Relaxed surfaces of YTiSbO6 (P312)

Miller indices refer to the conventional cell with roughly a = 5.2 Å, c = 4.8 Å. A slab's termination, or an adsorbate's site, needn't be the most stable one. Unless it was free, the lattice is the bulk crystal's, which may come from another functional.

A (2-1-12) slab (36 O, 6 Sb, 6 Ti and 6 Y atoms), relaxed in r2SCAN+rVV10:
54
Lattice="7.0753 0 0 0 8.9451 0 0 0 26.6745" pbc="T T F"
O 1.343 4.539 7.778
O 3.568 2.91 8.548
O 3.556 6.002 8.643
Sb 1.746 3.089 9.005
Y 5.105 4.48 9.009
Ti 1.863 5.866 9.026
O 6.833 2.838 9.137
O 6.744 6.06 9.21
O 6.322 0.019 9.386
O 1.665 1.495 10.125
O 1.658 7.471 10.116
O 1.873 4.504 10.377
Ti 6.71 1.429 10.457
Sb 6.776 7.446 10.546
Y 3.2 0.006 10.838
O 4.825 1.624 10.973
O 4.819 7.331 11.047
O 4.741 4.49 11.182
O 0.009 8.942 11.832
O 6.887 2.821 12.018
O 6.873 6.141 12.076
Sb 4.975 2.96 12.423
Ti 4.948 6.01 12.424
Y 1.304 4.453 12.609
O 3.017 2.846 12.793
O 3.008 6.063 12.821
O 2.798 8.939 12.976
O 5.234 4.466 13.698
O 5.024 1.591 13.853
O 5.015 7.318 13.882
Y 6.728 8.925 14.066
Ti 3.084 1.538 14.251
Sb 3.057 7.432 14.252
O 1.159 1.668 14.598
O 1.145 7.293 14.656
O 0.948 4.469 14.843
O 3.291 0.017 15.493
O 3.213 2.859 15.627
O 3.207 6.097 15.701
Y 4.832 4.479 15.836
Sb 1.256 2.974 16.128
Ti 1.322 5.901 16.217
O 6.159 0.031 16.298
O 6.367 5.968 16.549
O 6.375 2.998 16.559
O 1.71 4.491 17.289
O 1.288 1.588 17.464
O 1.199 7.31 17.538
Ti 6.169 1.394 17.648
Y 2.927 0.007 17.666
Sb 6.286 7.561 17.669
O 4.476 1.53 18.032
O 4.464 7.383 18.127
O 6.689 0.067 18.896

A (11-22) slab (36 O, 6 Sb, 6 Ti and 6 Y atoms), relaxed in r2SCAN+rVV10:
54
Lattice="7.0753 0 0 0 8.9451 0 0 0 24.7228" pbc="T T F"
O 5.784 0.059 7.465
O 5.375 2.65 7.839
O 5.353 6.455 7.799
O 1.23 8.935 7.93
O 1.173 2.852 8.004
Sb 6.971 1.489 8.083
O 1.119 6.123 8.091
Ti 6.998 7.373 8.134
Y 3.551 8.901 8.143
O 3.695 4.474 9.344
Y 1.412 4.464 9.52
O 3.541 1.554 9.557
Ti 4.944 2.998 9.575
Sb 4.952 5.984 9.643
O 3.519 7.362 9.591
O 6.407 1.548 9.939
O 6.204 4.478 9.902
O 6.426 7.389 9.929
O 1.829 8.927 11.183
O 1.66 2.847 11.308
O 1.679 6.08 11.315
Sb 3.099 1.475 11.502
O 4.495 2.842 11.564
O 4.504 6.103 11.565
Ti 3.061 7.436 11.564
Y 6.61 8.939 11.598
O 4.34 8.915 11.808
O 6.998 4.443 12.915
Y 4.728 4.467 13.125
O 6.834 1.63 13.158
Ti 1.202 2.963 13.159
Sb 1.164 5.947 13.221
O 6.843 7.314 13.159
O 2.583 1.608 13.407
O 2.602 7.319 13.415
O 2.434 4.455 13.54
O 5.133 0.005 14.821
O 4.912 2.916 14.794
O 4.931 6.021 14.784
Sb 6.386 1.511 15.08
O 0.743 2.89 15.131
Ti 6.394 7.471 15.147
O 0.722 6.026 15.166
Y 2.851 8.936 15.203
O 0.567 0.001 15.379
O 3.144 1.65 16.632
Ti 4.34 2.901 16.589
Y 0.712 4.429 16.58
Sb 4.367 5.962 16.64
O 3.09 7.325 16.719
O 3.033 4.462 16.793
O 5.985 1.983 16.924
O 5.963 7.123 16.884
O 5.553 4.531 17.258

A (0001) slab (36 O, 6 Sb, 6 Ti and 6 Y atoms), relaxed in r2SCAN+rVV10:
54
Lattice="5.1645 0 0 0 8.9451 0 0 0 29.8086" pbc="T T F"
O 4.168 7.14 8.846
O 4.116 1.839 8.859
O 1.502 2.699 8.933
O 1.576 6.204 8.933
O 2.159 8.934 8.853
Y 0.034 0.038 9.008
O 4.485 4.477 8.961
Ti 5.157 3.104 9.874
Ti 2.591 7.327 9.893
Sb 2.592 1.567 10.068
Sb 5.163 5.908 10.052
O 3.542 0.022 10.909
O 0.828 7.522 10.931
O 0.847 1.349 10.96
O 3.502 6.106 11.131
O 3.498 2.882 11.167
O 0.761 4.478 11.165
Y 2.613 4.476 12.462
Y 5.133 8.936 12.536
O 4.238 1.628 13.833
O 1.634 2.852 13.817
O 4.456 4.457 13.845
O 1.642 6.111 13.812
O 4.214 7.306 13.826
O 1.896 8.938 13.795
Sb 2.577 1.488 14.9
Ti 0.003 2.979 14.898
Sb 0.006 5.96 14.909
Ti 2.579 7.452 14.91
O 0.94 1.639 15.997
O 3.533 2.833 15.983
O 0.686 4.465 16.014
O 3.509 6.101 15.976
O 0.948 7.325 15.991
O 3.291 8.93 15.964
Y 5.134 0.003 17.347
Y 2.614 4.464 17.273
O 1.821 0.005 18.644
O 4.248 7.355 18.641
O 4.244 1.633 18.677
O 1.736 5.822 18.849
O 1.754 3.049 18.878
O 4.205 4.494 18.899
Sb 5.155 6.039 19.74
Sb 2.583 1.435 19.757
Ti 5.156 2.854 19.915
Ti 2.59 7.577 19.934
O 3.262 0.005 20.847
Y 2.548 4.511 20.8
O 1.006 1.732 20.876
O 3.631 6.311 20.95
O 1.081 7.171 20.875
O 3.579 2.667 20.963
O 0.423 4.461 20.955

A (2-1-12) slab (54 O, 9 Sb, 9 Ti and 9 Y atoms), relaxed in r2SCAN+rVV10 with the first 29 atoms held:
81
Lattice="7.0753 0 0 0 8.9451 0 0 0 31.9696" pbc="T T F"
O 2.858 0.011 12.945
O 5.174 4.484 13.729
O 5.006 1.612 13.887
O 5.021 7.321 13.873
Y 6.611 0 14.22
Ti 3.074 1.491 14.22
Sb 3.074 7.454 14.22
O 1.141 1.612 14.553
O 1.127 7.321 14.566
O 0.973 4.484 14.71
O 3.289 0.011 15.494
O 3.136 2.849 15.638
O 3.121 6.085 15.652
Sb 1.189 2.982 15.985
Y 4.727 4.473 15.985
Ti 1.189 5.963 15.985
O 6.317 2.849 16.331
O 6.332 6.085 16.318
O 6.164 0.011 16.475
O 1.405 4.484 17.259
O 1.237 1.612 17.417
O 1.251 7.321 17.403
Y 2.842 0 17.75
Ti 6.379 1.491 17.75
Sb 6.379 7.454 17.75
O 4.447 1.612 18.083
O 4.433 7.321 18.096
O 4.279 4.484 18.24
O 6.595 0.011 19.025
O 1.324 4.54 7.759
O 3.563 2.909 8.532
O 3.545 6.018 8.613
Sb 1.736 3.081 8.979
Y 5.1 4.492 9.023
Ti 1.849 5.883 8.99
O 6.835 2.844 9.17
O 6.748 6.077 9.227
O 6.325 0.039 9.437
O 1.683 1.506 10.145
O 1.666 7.475 10.126
O 1.9 4.512 10.327
Ti 6.74 1.431 10.529
Sb 6.788 7.458 10.584
Y 3.257 0.001 10.789
O 4.841 1.643 11.008
O 4.834 7.317 11.052
O 4.729 4.49 11.189
O 7.064 8.942 11.906
O 6.89 2.846 12.049
O 6.88 6.114 12.077
Ti 4.972 5.986 12.448
Sb 4.976 2.982 12.455
Y 1.364 4.463 12.501
O 3.013 2.836 12.801
O 3.007 6.102 12.788
O 6.44 2.836 19.169
O 6.446 6.102 19.181
Sb 4.477 2.982 19.515
Y 1.014 4.463 19.469
Ti 4.481 5.986 19.522
O 2.563 2.846 19.921
O 2.573 6.114 19.893
O 2.389 8.942 20.064
O 4.724 4.49 20.78
O 4.619 7.317 20.918
O 4.612 1.643 20.962
Y 6.196 0.001 21.18
Ti 2.713 1.431 21.44
Sb 2.665 7.458 21.386
O 0.478 4.512 21.642
O 0.695 1.506 21.825
O 0.712 7.475 21.843
O 3.128 0.039 22.533
O 2.705 6.077 22.743
O 2.618 2.844 22.8
Y 4.353 4.492 22.946
Sb 0.642 3.081 22.991
Ti 0.529 5.883 22.98
O 5.89 2.909 23.437
O 5.908 6.018 23.356
O 1.053 4.54 24.211

A (11-22) slab (54 O, 9 Sb, 9 Ti and 9 Y atoms), relaxed in r2SCAN+rVV10 with the first 27 atoms held:
81
Lattice="7.0753 0 0 0 8.9451 0 0 0 30.0179" pbc="T T F"
O 7.006 4.461 12.945
O 6.853 1.624 13.089
O 6.838 7.333 13.102
Ti 1.189 2.982 13.244
Y 4.727 4.473 13.244
Sb 1.189 5.963 13.244
O 2.6 1.624 13.399
O 2.615 7.333 13.385
O 2.447 4.461 13.543
O 5.122 8.934 14.71
O 4.954 2.86 14.867
O 4.968 6.096 14.854
Y 2.842 0 15.009
Sb 6.379 1.491 15.009
Ti 6.379 7.454 15.009
O 0.73 2.86 15.15
O 0.715 6.096 15.164
O 0.562 8.934 15.308
O 3.237 4.461 16.475
O 3.083 1.624 16.619
O 3.069 7.333 16.632
Ti 4.495 2.982 16.774
Y 0.957 4.473 16.774
Sb 4.495 5.963 16.774
O 5.906 1.624 16.929
O 5.92 7.333 16.915
O 5.752 4.461 17.073
O 5.759 0.052 7.466
O 5.357 2.656 7.838
O 5.389 6.409 7.804
O 1.216 8.941 7.904
O 1.166 2.845 7.995
Y 3.528 0.005 8.141
Sb 6.949 1.492 8.056
O 1.143 6.123 8.12
Ti 7.006 7.355 8.123
O 3.707 4.484 9.351
Y 1.425 4.438 9.541
O 3.53 1.594 9.554
Ti 4.959 3.016 9.593
O 3.541 7.375 9.57
Sb 4.971 5.982 9.656
O 6.404 1.56 9.918
O 6.222 4.475 9.909
O 6.43 7.393 9.921
O 1.827 -0.001 11.16
O 1.651 2.869 11.336
O 1.678 6.091 11.324
Y 6.598 0.02 11.544
Sb 3.085 1.515 11.491
Ti 3.055 7.446 11.5
O 4.497 2.874 11.584
O 4.501 6.102 11.576
O 4.321 8.94 11.787
O 1.363 8.94 18.23
O 1.186 2.874 18.434
O 1.183 6.102 18.442
Y 6.16 0.02 18.474
Sb 2.599 1.515 18.527
Ti 2.628 7.446 18.518
O 4.032 2.869 18.682
O 4.006 6.091 18.694
O 3.857 -0.001 18.857
O 6.354 1.56 20.1
O 6.536 4.475 20.109
O 6.328 7.393 20.097
Ti 0.724 3.016 20.425
Sb 0.713 5.982 20.362
O 2.142 7.375 20.448
O 2.153 1.594 20.464
Y 4.259 4.438 20.477
O 1.977 4.484 20.667
Y 2.155 0.005 21.876
O 4.541 6.123 21.898
Ti 5.752 7.355 21.895
Sb 5.809 1.492 21.962
O 4.518 2.845 22.023
O 4.468 8.941 22.114
O 0.326 2.656 22.18
O 0.294 6.409 22.214
O 7 0.052 22.552
